Relaxed surfaces of NaHf3N4 (Cmmm)

Miller indices refer to the conventional cell with roughly a = 9.1 Å, b = 6.4 Å, c = 3.2 Å. A slab's termination, or an adsorbate's site, needn't be the most stable one. Unless it was free, the lattice is the bulk crystal's, which may come from another functional.

A (021) slab with H added as an adsorbate (1 H, 12 Hf, 16 N and 4 Na atoms), relaxed in r2SCAN with the first 16 atoms held:
33
Lattice="6.4126 0 0 0.0865 6.412 0 0 0 22.0495" pbc="T T F"
Na 3.294 3.25 5.97
N 1.553 1.533 6.19
Hf 0.026 0.026 6.442
N 4.923 1.576 6.436
N 1.642 4.902 6.436
N 4.988 4.921 6.384
Hf 3.187 0.09 6.487
Hf 0.133 3.185 6.487
N 6.469 6.382 8.5
N 3.275 0.015 8.583
Hf 4.844 1.67 8.645
N 0.059 3.274 8.583
Hf 1.735 4.821 8.645
Hf 4.897 4.831 8.608
Na 1.669 1.647 8.681
N 3.36 3.315 8.756
N 4.864 4.825 10.774
Hf 3.269 0.026 10.916
Na 0.071 0.065 10.898
Hf 0.113 3.339 10.944
N 4.873 1.706 10.953
Hf 3.329 3.314 10.986
N 1.785 4.844 10.95
N 1.751 1.766 11.066
Hf 4.923 1.617 13.047
N 3.212 0.132 13.085
Hf 1.708 1.735 13.143
N 3.362 3.08 13.125
N 0.177 3.227 13.083
Hf 1.629 5.045 13.295
N 0.195 0.196 13.405
Na 4.863 4.838 13.896
H 2.001 4.701 15.115

A (021) slab with S added as an adsorbate (12 Hf, 16 N, 4 Na and 1 S atoms), relaxed in r2SCAN with the first 16 atoms held:
33
Lattice="6.4126 0 0 0.0865 6.412 0 0 0 22.0495" pbc="T T F"
Na 3.294 3.25 5.97
N 1.553 1.533 6.19
Hf 0.026 0.026 6.442
N 4.923 1.576 6.436
N 1.642 4.902 6.436
N 4.988 4.921 6.384
Hf 3.187 0.09 6.487
Hf 0.133 3.185 6.487
N 6.469 6.382 8.5
N 3.275 0.015 8.583
Hf 4.844 1.67 8.645
N 0.059 3.274 8.583
Hf 1.735 4.821 8.645
Hf 4.897 4.831 8.608
Na 1.669 1.647 8.681
N 3.36 3.315 8.756
N 4.84 4.852 10.724
Na 0.076 0.048 10.945
N 4.879 1.674 10.935
Hf 3.238 0.048 10.987
Hf 0.181 3.269 10.967
Hf 3.347 3.308 11.034
N 1.783 4.843 10.988
N 1.766 1.793 11.077
N 0.104 3.181 12.989
N 3.189 0.135 13.118
Hf 4.97 1.602 13.057
N 3.497 3.045 13.058
Hf 1.728 1.847 13.416
Hf 1.619 5.07 13.366
N 0.244 0.252 13.523
Na 4.845 4.752 14.247
S 1.822 3.741 15.379

A (021) slab (12 Hf, 16 N and 4 Na atoms), relaxed in r2SCAN with the first 16 atoms held:
32
Lattice="6.4126 0 0 0.0865 6.412 0 0 0 22.0495" pbc="T T F"
Na 3.294 3.25 5.97
N 1.553 1.533 6.19
Hf 0.026 0.026 6.442
N 4.923 1.576 6.436
N 1.642 4.902 6.436
N 4.988 4.921 6.384
Hf 3.187 0.09 6.487
Hf 0.133 3.185 6.487
N 6.469 6.382 8.5
N 3.275 0.015 8.583
Hf 4.844 1.67 8.645
N 0.059 3.274 8.583
Hf 1.735 4.821 8.645
Hf 4.897 4.831 8.608
Na 1.669 1.647 8.681
N 3.36 3.315 8.756
N 4.882 4.817 10.795
Hf 3.306 0.044 10.899
Na 0.07 0.07 10.867
Hf 0.089 3.307 10.901
Hf 3.342 3.297 10.938
N 1.77 1.746 11.046
N 4.876 1.704 10.967
N 1.768 4.852 10.967
N 3.222 0.138 13.116
Hf 4.961 1.622 13.061
Hf 1.712 1.691 13.106
N 0.182 3.22 13.114
Hf 1.69 4.944 13.062
N 3.251 3.204 13.164
N 0.186 0.182 13.356
Na 4.942 4.874 13.582
